Relaxed crystal structures

La3Au3Bi4 (I-43d), relaxed in HSEsol:
{"group": "I-43d", "cell": {"a": 10.251}, "sites": [["La", "12a", 0.375, 0, 0.25], ["Au", "12b", 0.875, 0, 0.25], ["Bi", "16c", 0.0867, 0.0867, 0.0867]]}

La11Au12GaBi16 (P2), relaxed in HSEsol:
{"group": "P2", "cell": {"a": 10.173, "b": 10.31, "c": 10.193, "beta": 90.03}, "sites": [["La", "1a", 0, 0, 0], ["La", "1b", 0, 0.2554, 0.5], ["La", "1c", 0.5, 0.744, 0], ["La", "2e", 0.13, 0.6253, 0.2497], ["La", "2e", 0.2498, 0.3737, 0.8706], ["La", "2e", 0.2509, 0.8742, 0.6252], ["La", "2e", 0.3751, 0.1246, 0.2506], ["Au", "1a", 0, 0.4997, 0], ["Au", "1b", 0, 0.7518, 0.5], ["Au", "1c", 0.5, 0.2463, 0], ["Au", "1d", 0.5, 0.9994, 0.5], ["Au", "2e", 0.1226, 0.1253, 0.7501], ["Au", "2e", 0.2495, 0.8739, 0.1223], ["Au", "2e", 0.2762, 0.3828, 0.3841], ["Au", "2e", 0.3848, 0.6163, 0.7258], ["Ga", "1d", 0.5, 0.504, 0.5], ["Bi", "2e", 0.0878, 0.9618, 0.3368], ["Bi", "2e", 0.0915, 0.2917, 0.1678], ["Bi", "2e", 0.1596, 0.5387, 0.5829], ["Bi", "2e", 0.1664, 0.7088, 0.9083], ["Bi", "2e", 0.337, 0.0368, 0.9127], ["Bi", "2e", 0.3385, 0.2097, 0.5912], ["Bi", "2e", 0.409, 0.79, 0.3374], ["Bi", "2e", 0.4162, 0.4597, 0.1577]]}

La11Au12SiBi16 (P1), relaxed in HSEsol:
{"group": "P1", "cell": {"a": 10.182, "b": 10.236, "c": 10.286, "alpha": 89.68, "beta": 89.86, "gamma": 90.38}, "sites": [["Si", "1a", 0.5366, 0.1772, 0.0652], ["La", "1a", 0.3737, -0.0001, 0.7494], ["La", "1a", 0.0058, 0.2477, 0.8847], ["La", "1a", 0.1297, 0.0021, 0.2523], ["La", "1a", 0.2462, 0.6174, -0.0002], ["La", "1a", 0.2511, 0.3767, 0.5], ["La", "1a", 0, 0.748, 0.6238], ["La", "1a", 0.8704, 0.5, 0.2511], ["La", "1a", 0.5014, 0.7511, 0.3747], ["La", "1a", 0.625, 0.5011, 0.7505], ["La", "1a", 0.7489, 0.1231, 0.4964], ["La", "1a", 0.7513, 0.8734, -0.0011], ["Au", "1a", 0.4978, 0.2511, 0.6226], ["Au", "1a", 0.3768, 0.5016, 0.2532], ["Au", "1a", 0.0022, 0.2526, 0.3794], ["Au", "1a", 0.1217, 0.4978, 0.7504], ["Au", "1a", 0.2922, 0.1373, 0.0139], ["Au", "1a", 0.2518, 0.8757, 0.5002], ["Au", "1a", 0.0007, 0.7505, 0.1246], ["Au", "1a", 0.8797, -0.0059, 0.7499], ["Au", "1a", 0.4997, 0.7492, 0.8735], ["Au", "1a", 0.6201, 0.0186, 0.235], ["Au", "1a", 0.7478, 0.6246, 0.4984], ["Au", "1a", 0.7253, 0.3637, 0.0117], ["Bi", "1a", 0.0934, 0.9189, 0.9185], ["Bi", "1a", 0.1672, 0.3331, 0.1656], ["Bi", "1a", 0.9108, 0.4119, 0.5892], ["Bi", "1a", 0.3393, 0.3426, 0.8346], ["Bi", "1a", 0.9089, 0.5799, 0.9175], ["Bi", "1a", 0.3349, 0.6637, 0.6639], ["Bi", "1a", 0.088, 0.0867, 0.5886], ["Bi", "1a", 0.6698, 0.1621, 0.8276], ["Bi", "1a", 0.5877, 0.4108, 0.4087], ["Bi", "1a", 0.6638, 0.8359, 0.6628], ["Bi", "1a", 0.4121, 0.9, 0.0874], ["Bi", "1a", 0.8318, 0.8407, 0.3324], ["Bi", "1a", 0.4121, 0.089, 0.4102], ["Bi", "1a", 0.8475, 0.1666, 0.1661], ["Bi", "1a", 0.582, 0.5866, 0.0864], ["Bi", "1a", 0.1611, 0.6643, 0.338]]}

La11Au12ZnBi16 (P1), relaxed in HSEsol:
{"group": "P1", "cell": {"a": 10.175, "b": 10.238, "c": 10.298, "alpha": 89.87, "beta": 90.03, "gamma": 90.34}, "sites": [["Zn", "1a", 0.5297, 0.1622, 0.0507], ["La", "1a", 0.3763, 0.0003, 0.7493], ["La", "1a", 0.0015, 0.25, 0.8844], ["La", "1a", 0.1252, 0.0027, 0.2525], ["La", "1a", 0.2474, 0.6169, -0.0005], ["La", "1a", 0.2506, 0.3754, 0.499], ["La", "1a", 0.0007, 0.7477, 0.6258], ["La", "1a", 0.8714, 0.4984, 0.2486], ["La", "1a", 0.5013, 0.7503, 0.3755], ["La", "1a", 0.6237, 0.5007, 0.7503], ["La", "1a", 0.7485, 0.1236, 0.4962], ["La", "1a", 0.751, 0.8735, -0.0004], ["Au", "1a", 0.4966, 0.2516, 0.6227], ["Au", "1a", 0.3782, 0.4999, 0.2521], ["Au", "1a", -0.0004, 0.2521, 0.377], ["Au", "1a", 0.1232, 0.4966, 0.7496], ["Au", "1a", 0.2726, 0.1303, 0.007], ["Au", "1a", 0.2509, 0.8751, 0.4998], ["Au", "1a", 0.0012, 0.7505, 0.1245], ["Au", "1a", 0.8806, -0.0062, 0.749], ["Au", "1a", 0.4994, 0.7494, 0.8741], ["Au", "1a", 0.619, 0.0132, 0.2418], ["Au", "1a", 0.7493, 0.6245, 0.4991], ["Au", "1a", 0.7225, 0.3632, 0.0084], ["Bi", "1a", 0.0924, 0.9173, 0.9175], ["Bi", "1a", 0.1681, 0.3323, 0.1658], ["Bi", "1a", 0.9099, 0.4119, 0.5883], ["Bi", "1a", 0.3397, 0.3393, 0.8377], ["Bi", "1a", 0.9091, 0.5809, 0.9166], ["Bi", "1a", 0.3364, 0.6637, 0.6633], ["Bi", "1a", 0.0885, 0.0876, 0.5876], ["Bi", "1a", 0.6716, 0.1632, 0.8221], ["Bi", "1a", 0.5886, 0.4117, 0.4105], ["Bi", "1a", 0.6633, 0.8351, 0.6633], ["Bi", "1a", 0.4109, 0.9022, 0.0884], ["Bi", "1a", 0.8338, 0.8379, 0.3352], ["Bi", "1a", 0.4106, 0.0882, 0.4112], ["Bi", "1a", 0.8383, 0.1665, 0.164], ["Bi", "1a", 0.5834, 0.5864, 0.0858], ["Bi", "1a", 0.1607, 0.6635, 0.3378]]}

La11Au12GaBi16 (P-4), relaxed in PBEsol:
{"group": "P-4", "cell": {"a": 10.201, "c": 10.313}, "sites": [["La", "1a", 0, 0, 0], ["La", "2g", 0, 0.5, 0.2558], ["La", "4h", 0.1287, 0.2502, 0.6259], ["La", "4h", 0.2506, 0.6256, 0.8745], ["Au", "1b", 0, 0, 0.5], ["Au", "1c", 0.5, 0.5, 0], ["Au", "2g", 0, 0.5, 0.753], ["Au", "4h", 0.123, 0.7496, 0.1259], ["Au", "4h", 0.2736, 0.3837, 0.3838], ["Ga", "1d", 0.5, 0.5, 0.5], ["Bi", "4h", 0.0897, 0.3388, 0.9647], ["Bi", "4h", 0.0923, 0.1657, 0.2902], ["Bi", "4h", 0.1571, 0.5861, 0.5378], ["Bi", "4h", 0.3402, 0.5922, 0.2127]]}

La11Au12Bi16As (P1), relaxed in PBEsol:
{"group": "P1", "cell": {"a": 10.238, "b": 10.261, "c": 10.282, "alpha": 89.61, "beta": 89.71, "gamma": 90.2}, "sites": [["As", "1a", 0.522, 0.1603, 0.0599], ["La", "1a", 0.3751, -0.0009, 0.7476], ["La", "1a", 0.0069, 0.2485, 0.8828], ["La", "1a", 0.124, 0.0017, 0.2539], ["La", "1a", 0.2463, 0.6145, -0.0013], ["La", "1a", 0.2511, 0.3759, 0.4987], ["La", "1a", -0.0003, 0.7483, 0.6248], ["La", "1a", 0.8729, 0.5, 0.25], ["La", "1a", 0.502, 0.7472, 0.3772], ["La", "1a", 0.6238, 0.5028, 0.7519], ["La", "1a", 0.7485, 0.1224, 0.4956], ["La", "1a", 0.75, 0.8748, 0.0006], ["Au", "1a", 0.4969, 0.252, 0.6225], ["Au", "1a", 0.3773, 0.503, 0.2518], ["Au", "1a", 0.0011, 0.2532, 0.379], ["Au", "1a", 0.1236, 0.496, 0.7481], ["Au", "1a", 0.2648, 0.1258, 0.0044], ["Au", "1a", 0.2529, 0.8752, 0.4999], ["Au", "1a", 0.0015, 0.7512, 0.1245], ["Au", "1a", 0.8783, -0.0044, 0.75], ["Au", "1a", 0.4993, 0.7511, 0.8753], ["Au", "1a", 0.6223, 0.0079, 0.2449], ["Au", "1a", 0.7475, 0.6227, 0.5], ["Au", "1a", 0.7471, 0.3722, 0.0053], ["Bi", "1a", 0.0929, 0.9127, 0.9138], ["Bi", "1a", 0.1678, 0.3344, 0.1647], ["Bi", "1a", 0.9083, 0.4094, 0.5917], ["Bi", "1a", 0.3405, 0.3412, 0.839], ["Bi", "1a", 0.9112, 0.5873, 0.9128], ["Bi", "1a", 0.338, 0.6611, 0.6625], ["Bi", "1a", 0.0898, 0.0881, 0.59], ["Bi", "1a", 0.6736, 0.1714, 0.828], ["Bi", "1a", 0.5897, 0.4084, 0.4057], ["Bi", "1a", 0.6625, 0.8382, 0.6614], ["Bi", "1a", 0.4076, 0.8977, 0.0916], ["Bi", "1a", 0.8348, 0.8392, 0.335], ["Bi", "1a", 0.4091, 0.0909, 0.4078], ["Bi", "1a", 0.845, 0.1655, 0.1649], ["Bi", "1a", 0.5869, 0.586, 0.0877], ["Bi", "1a", 0.1595, 0.6627, 0.3392]]}

La11ScAu12Bi16 (P-4), relaxed in PBEsol:
{"group": "P-4", "cell": {"a": 10.212, "c": 10.253}, "sites": [["La", "1a", 0, 0, 0], ["La", "2g", 0, 0.5, 0.2533], ["La", "4h", 0.1257, 0.2495, 0.6257], ["La", "4h", 0.2504, 0.6253, 0.875], ["Sc", "1d", 0.5, 0.5, 0.5], ["Au", "1b", 0, 0, 0.5], ["Au", "1c", 0.5, 0.5, 0], ["Au", "2g", 0, 0.5, 0.7509], ["Au", "4h", 0.1245, 0.7498, 0.1259], ["Au", "4h", 0.2664, 0.3786, 0.3822], ["Bi", "4h", 0.0892, 0.339, 0.9646], ["Bi", "4h", 0.0916, 0.1662, 0.289], ["Bi", "4h", 0.1606, 0.5859, 0.5355], ["Bi", "4h", 0.3422, 0.5905, 0.217]]}

La11Au12Bi16Sb (P-4), relaxed in PBEsol:
{"group": "P-4", "cell": {"a": 10.228, "c": 10.3}, "sites": [["La", "1a", 0, 0, 0], ["La", "2g", 0, 0.5, 0.2534], ["La", "4h", 0.1285, 0.2493, 0.6268], ["La", "4h", 0.2497, 0.6255, 0.8742], ["Au", "1b", 0, 0, 0.5], ["Au", "1c", 0.5, 0.5, 0], ["Au", "2g", 0, 0.5, 0.7527], ["Au", "4h", 0.1226, 0.7502, 0.1246], ["Au", "4h", 0.2663, 0.3798, 0.3824], ["Bi", "4h", 0.09, 0.3386, 0.9645], ["Bi", "4h", 0.0916, 0.166, 0.2898], ["Bi", "4h", 0.1559, 0.5866, 0.5368], ["Bi", "4h", 0.3385, 0.5911, 0.2121], ["Sb", "1d", 0.5, 0.5, 0.5]]}

La11CeAu12Bi16 (P-4), relaxed in HSEsol:
{"group": "P-4", "cell": {"a": 10.236, "c": 10.239}, "sites": [["La", "1a", 0, 0, 0], ["La", "2g", 0, 0.5, 0.2504], ["La", "4h", 0.1251, 0.25, 0.6251], ["La", "4h", 0.2501, 0.625, 0.8751], ["Ce", "1d", 0.5, 0.5, 0.5], ["Au", "1b", 0, 0, 0.5], ["Au", "1c", 0.5, 0.5, 0], ["Au", "2g", 0, 0.5, 0.75], ["Au", "4h", 0.125, 0.7499, 0.1251], ["Au", "4h", 0.2513, 0.3751, 0.3757], ["Bi", "4h", 0.0873, 0.1633, 0.2881], ["Bi", "4h", 0.0871, 0.3371, 0.9622], ["Bi", "4h", 0.1631, 0.5868, 0.5378], ["Bi", "4h", 0.3375, 0.587, 0.2127]]}

La11Au12AlBi16 (P1), relaxed in HSEsol:
{"group": "P1", "cell": {"a": 10.18, "b": 10.219, "c": 10.305, "alpha": 89.66, "beta": 90.02, "gamma": 90.52}, "sites": [["Al", "1a", 0.5332, 0.1758, 0.0586], ["La", "1a", 0.3749, -0.0004, 0.7484], ["La", "1a", 0.0028, 0.2497, 0.8846], ["La", "1a", 0.1277, 0.0028, 0.2534], ["La", "1a", 0.2454, 0.6172, -0.0002], ["La", "1a", 0.2499, 0.3765, 0.4996], ["La", "1a", 0, 0.748, 0.6229], ["La", "1a", 0.8683, 0.5, 0.25], ["La", "1a", 0.501, 0.7514, 0.3756], ["La", "1a", 0.625, 0.5014, 0.7501], ["La", "1a", 0.7488, 0.1243, 0.4959], ["La", "1a", 0.7511, 0.8728, -0.0013], ["Au", "1a", 0.4968, 0.252, 0.6225], ["Au", "1a", 0.3756, 0.5023, 0.2536], ["Au", "1a", 0.0007, 0.2536, 0.378], ["Au", "1a", 0.1212, 0.4983, 0.7504], ["Au", "1a", 0.2861, 0.1334, 0.0115], ["Au", "1a", 0.2509, 0.8751, 0.4996], ["Au", "1a", 0.0007, 0.7513, 0.1237], ["Au", "1a", 0.8814, -0.0072, 0.7494], ["Au", "1a", 0.499, 0.7487, 0.8736], ["Au", "1a", 0.6187, 0.0205, 0.2362], ["Au", "1a", 0.748, 0.6255, 0.4984], ["Au", "1a", 0.7154, 0.3609, 0.0119], ["Bi", "1a", 0.0939, 0.9219, 0.9188], ["Bi", "1a", 0.1675, 0.3325, 0.165], ["Bi", "1a", 0.91, 0.4123, 0.5884], ["Bi", "1a", 0.3396, 0.3415, 0.836], ["Bi", "1a", 0.9076, 0.5778, 0.9183], ["Bi", "1a", 0.335, 0.6633, 0.6638], ["Bi", "1a", 0.0881, 0.0873, 0.5877], ["Bi", "1a", 0.6713, 0.1606, 0.8221], ["Bi", "1a", 0.5868, 0.4122, 0.4098], ["Bi", "1a", 0.6638, 0.8363, 0.6632], ["Bi", "1a", 0.412, 0.9005, 0.0883], ["Bi", "1a", 0.8307, 0.8413, 0.3321], ["Bi", "1a", 0.4114, 0.0894, 0.4105], ["Bi", "1a", 0.8441, 0.1671, 0.1643], ["Bi", "1a", 0.5806, 0.5863, 0.087], ["Bi", "1a", 0.1596, 0.6638, 0.3371]]}

La11YAu12Bi16 (P-4), relaxed in HSEsol:
{"group": "P-4", "cell": {"a": 10.219, "c": 10.249}, "sites": [["La", "1a", 0, 0, 0], ["La", "2g", 0, 0.5, 0.252], ["La", "4h", 0.1257, 0.2498, 0.6254], ["La", "4h", 0.2501, 0.6251, 0.875], ["Y", "1d", 0.5, 0.5, 0.5], ["Au", "1b", 0, 0, 0.5], ["Au", "1c", 0.5, 0.5, 0], ["Au", "2g", 0, 0.5, 0.7503], ["Au", "4h", 0.1247, 0.75, 0.1254], ["Au", "4h", 0.2582, 0.3765, 0.3783], ["Bi", "4h", 0.087, 0.337, 0.9623], ["Bi", "4h", 0.0884, 0.1655, 0.2893], ["Bi", "4h", 0.1633, 0.5851, 0.5376], ["Bi", "4h", 0.3386, 0.5876, 0.2134]]}

La11Au12GeBi16 (P1), relaxed in HSEsol:
{"group": "P1", "cell": {"a": 10.202, "b": 10.234, "c": 10.275, "alpha": 89.87, "beta": 89.88, "gamma": 90.17}, "sites": [["Ge", "1a", 0.5214, 0.1937, 0.0821], ["La", "1a", 0.3746, -0.0001, 0.7492], ["La", "1a", 0.0036, 0.2491, 0.8818], ["La", "1a", 0.1267, 0.0013, 0.2522], ["La", "1a", 0.2487, 0.6183, 0], ["La", "1a", 0.2509, 0.3758, 0.4992], ["La", "1a", -0.0002, 0.7491, 0.6253], ["La", "1a", 0.8725, 0.5001, 0.2503], ["La", "1a", 0.5006, 0.7487, 0.3735], ["La", "1a", 0.6244, 0.5004, 0.7508], ["La", "1a", 0.7485, 0.1238, 0.4987], ["La", "1a", 0.7504, 0.8756, 0.0002], ["Au", "1a", 0.498, 0.2509, 0.6235], ["Au", "1a", 0.3793, 0.4951, 0.2495], ["Au", "1a", 0.0004, 0.2517, 0.3775], ["Au", "1a", 0.1235, 0.4979, 0.7496], ["Au", "1a", 0.2685, 0.1295, 0.0061], ["Au", "1a", 0.2513, 0.8751, 0.4998], ["Au", "1a", 0.0007, 0.7505, 0.1255], ["Au", "1a", 0.877, -0.0027, 0.7507], ["Au", "1a", 0.5001, 0.75, 0.8742], ["Au", "1a", 0.6209, 0.0116, 0.2428], ["Au", "1a", 0.7476, 0.624, 0.4994], ["Au", "1a", 0.7401, 0.37, 0.0057], ["Bi", "1a", 0.0911, 0.9147, 0.916], ["Bi", "1a", 0.1662, 0.3337, 0.1652], ["Bi", "1a", 0.9116, 0.4126, 0.5885], ["Bi", "1a", 0.3379, 0.3398, 0.836], ["Bi", "1a", 0.9116, 0.5845, 0.915], ["Bi", "1a", 0.3357, 0.6637, 0.6635], ["Bi", "1a", 0.0869, 0.0869, 0.5879], ["Bi", "1a", 0.6656, 0.1642, 0.833], ["Bi", "1a", 0.5886, 0.4103, 0.4099], ["Bi", "1a", 0.6633, 0.8356, 0.6629], ["Bi", "1a", 0.4119, 0.9048, 0.0866], ["Bi", "1a", 0.8334, 0.8382, 0.3353], ["Bi", "1a", 0.4107, 0.0882, 0.4114], ["Bi", "1a", 0.8423, 0.1657, 0.1648], ["Bi", "1a", 0.5841, 0.5855, 0.0854], ["Bi", "1a", 0.1627, 0.663, 0.3377]]}
